Relaxed surfaces of Ba4Ga2O7 (P21/c)

Miller indices refer to the conventional cell with roughly a = 17.7 Å, b = 10.7 Å, c = 7.3 Å, beta = 99.0°. A slab's termination, or an adsorbate's site, needn't be the most stable one. Unless it was free, the lattice is the bulk crystal's, which may come from another functional.

A (021) slab (72 Ba, 36 Ga and 126 O atoms), relaxed in r2SCAN with the first 90 atoms held:
234
Lattice="17.7202 0 0 -2.2232 17.9434 0 0 0 28.688" pbc="T T F"
Ba 7.243 4.827 12.14
O 1.955 1.809 12.199
O 7.707 1.894 12.205
Ba 10.055 7.299 12.215
O 5.168 11.953 12.192
Ba 11.659 17.117 12.188
Ba 16.546 1.63 12.278
O 13.227 2.109 12.33
O 4.493 4.251 12.287
Ba 1.174 4.731 12.339
O -1.112 12.152 12.309
O 10.014 4.466 12.413
O 15.766 4.552 12.418
Ba 3.838 7.187 12.429
O 10.329 12.351 12.426
Ba 5.443 17.005 12.402
Ba 10.478 1.534 12.477
Ba 15.464 7.402 12.586
Ba 13.057 4.658 12.802
Ba 8.81 14.73 12.83
O 13.281 12.405 12.954
Ba 14.879 14.567 12.98
Ba 2.996 14.146 13.184
O 0.287 14.544 13.174
O 6.039 14.574 13.254
O 11.56 14.757 13.424
O 1.758 8.29 13.638
O 3.11 17.788 13.565
O 8.043 7.963 13.721
O 11.831 9.025 13.72
Ga 5.957 12.783 13.721
Ga 11.685 12.935 13.685
Ga -0.167 12.862 13.815
O -1.756 17.091 13.895
O 9.708 17.428 13.861
Ba 3.282 10.538 13.961
Ga 4.368 4.531 14.106
Ba 9.499 10.366 14.13
Ba 14.908 10.75 14.121
O 15.406 0.137 14.244
Ga 16.22 4.428 14.214
O 5.233 8.847 14.151
Ga 10.096 4.541 14.262
O 5.724 5.906 14.298
O 7.487 11.999 14.327
O -0.089 3.24 14.426
O 2.772 5.385 14.401
O -0.556 6.076 14.455
O 13.837 6.767 14.508
O -1.023 8.912 14.483
O 9.122 0.153 14.582
O 10.884 6.246 14.611
Ga 6.512 7.611 14.647
Ga 0.389 7.724 14.695
O 1.203 12.015 14.665
Ba 1.701 1.402 14.788
Ba 7.11 1.786 14.779
O 11.376 3.305 14.758
Ga 12.241 7.621 14.803
Ba 13.327 1.614 14.948
O 4.677 12.668 15.048
O -1.579 13.004 15.014
Ga 14.552 17.233 15.094
O 4.778 3.127 15.189
O 8.566 4.189 15.188
Ga 2.7 17.16 15.224
Ga 8.429 17.312 15.188
O 14.85 3.862 15.271
O 11.275 12.307 15.344
O 2.825 15.339 15.485
O 8.346 15.522 15.655
O 14.098 15.551 15.735
Ba 11.389 15.95 15.725
Ba -0.493 15.528 15.929
O 1.104 17.691 15.955
Ba 3.552 7.494 16.107
Ba 5.575 15.366 16.079
Ba 1.145 4.751 16.323
Ba 6.131 10.619 16.432
Ba 12.771 4.965 16.48
O 0.843 7.6 16.491
O 6.595 7.686 16.496
Ba 8.943 13.09 16.507
O 4.057 17.744 16.483
O 0 0 16.6
Ba 15.434 7.421 16.57
O 12.116 7.901 16.622
O 3.381 10.043 16.579
Ba 0.063 10.523 16.631
Ba 6.554 4.853 16.694
O 2.781 16.866 8.012
Ba 10.847 1.072 8.142
Ba 5.339 1.402 8.112
Ba 14.704 13.961 8.111
O 12.328 14.396 8.111
O 14.596 16.957 8.107
O 11.492 6.543 8.167
O 9.168 16.467 8.178
O -0.256 6.258 8.321
O 5.537 6.449 8.324
Ba 6.841 11.08 8.289
Ba 9.909 13.79 8.277
Ba 16.486 8.684 8.357
Ba 0.278 17.215 8.402
Ba 16.736 1.633 8.486
Ba 11.988 16.786 8.615
Ba 9.897 8.371 8.727
Ba 3.84 8.415 8.915
O 7.032 8.908 9.042
O 2.907 1.956 9.109
O 12.517 2.637 9.057
O 14.526 7.447 9.109
O 1.317 8.601 9.127
O 4.771 11.639 9.318
Ga 12.801 6.946 9.421
Ga 6.86 7.052 9.447
O 10.818 11.699 9.549
Ba 10.663 4.587 9.601
Ba 4.337 4.673 9.561
Ga 0.913 6.832 9.6
O -0.669 11.085 9.636
O 9.308 2.091 9.681
Ba 15.711 5.188 9.783
O -1.099 15.404 9.756
Ga 15.178 16.596 9.833
Ga 3.265 16.713 9.796
O 6.282 2.97 9.856
O 8.577 6.444 9.877
O 6.754 0.201 9.987
Ga 9.023 16.5 10.023
O 14.95 1.107 10.122
O 8.076 12.461 10.063
O 14.503 12.525 10.065
O 0.566 0.265 10.228
O 0.116 3.028 10.23
O 2.522 6.211 10.262
Ga 7.654 1.842 10.363
Ga 1.585 1.918 10.396
O 11.712 8.103 10.432
Ba 0.439 13.259 10.369
O 12.037 0.233 10.463
Ga 13.247 1.788 10.471
Ba 5.917 13.958 10.484
O 10.369 15.317 10.495
O 1.695 17.458 10.451
O 12.997 5.479 10.569
Ba 12.28 13.628 10.747
Ga 15.67 11.34 10.824
Ga 9.514 11.555 10.845
Ga 3.888 11.337 10.894
O 3.814 15.354 10.867
O 13.813 15.989 10.883
O 7.538 16.149 10.999
O -0.229 6.956 11.099
O 5.982 6.975 11.094
O 3.736 9.536 11.249
Ba 12.492 10.209 11.288
O 9.241 9.847 11.442
Ba 0.785 9.575 11.452
O 2.331 12.08 11.5
O 15.05 9.826 11.632
Ba 4.702 1.685 11.833
Ba 6.652 9.478 11.801
Ba 0.03 16.842 12.115
Ba 9.364 7.414 16.503
O 11.528 0.171 16.697
O 9.357 10.136 16.732
O 14.707 10.226 16.732
Ba 2.782 12.976 16.665
Ba 16.154 2.247 16.922
Ba 12.036 10.417 16.925
Ba 10.009 2.339 17.005
Ba 14.466 13.209 16.957
O 14.466 0.141 17.261
O 1.454 2.442 17.368
Ba 4.099 1.937 17.601
O 7.389 2.269 17.632
O 3.652 5.416 17.593
O 12.773 2.609 17.758
O 6.814 13.683 17.9
O 10.674 14.861 17.947
Ga 7.149 0.446 17.973
Ga 12.906 0.752 17.952
Ga 1.032 0.789 18.1
O 0.886 13.976 18.101
O 10.641 5.72 18.224
O 16.792 4.601 18.276
Ba 2.034 16.385 18.257
O 6.369 17.324 18.314
Ga 3.379 10.157 18.427
O 15.836 14.766 18.379
O 14.135 6.012 18.457
Ga 15.178 10.176 18.506
O 4.058 14.652 18.491
Ba 8.585 16.288 18.527
Ga 9.175 10.285 18.588
O 4.432 11.726 18.601
O 16.21 11.818 18.622
Ba 14.09 16.669 18.553
Ga 11.187 13.387 18.715
O 2.502 0.077 18.793
O -1.117 9.006 18.764
O 7.459 9.894 18.894
O 9.979 12.063 18.917
Ba 1.232 7.58 18.996
O 3.778 8.449 18.955
Ga 5.412 13.307 18.994
O 7.686 5.462 19.101
Ba 6.232 7.838 19.147
O 12.793 12.835 19.135
Ga -0.658 13.588 19.06
O 17.27 1.041 19.174
Ga 15.242 4.831 19.156
Ga 9.384 4.921 19.186
Ba 12.28 7.523 19.215
O 1.74 10.624 19.196
Ga 3.41 4.81 19.253
O 10.585 9.379 19.372
O 6.044 0.334 19.457
O 12.227 0.346 19.582
O 13.73 9.801 19.568
O 4.671 3.631 19.686
O 9.788 3.34 19.9
O 1.86 5.201 20.032
Ba 6.947 2.859 20.115
Ba 0.116 3.259 20.217
Ba 2.573 13.014 20.203
Ba 12.423 2.766 20.276
Ba 5.178 16.152 20.323
O 14.955 3.747 20.515
Ba -0.316 10.715 20.622
Ba 11.968 11.009 20.66
O 0.005 13.108 20.709
O 5.197 13.746 20.766
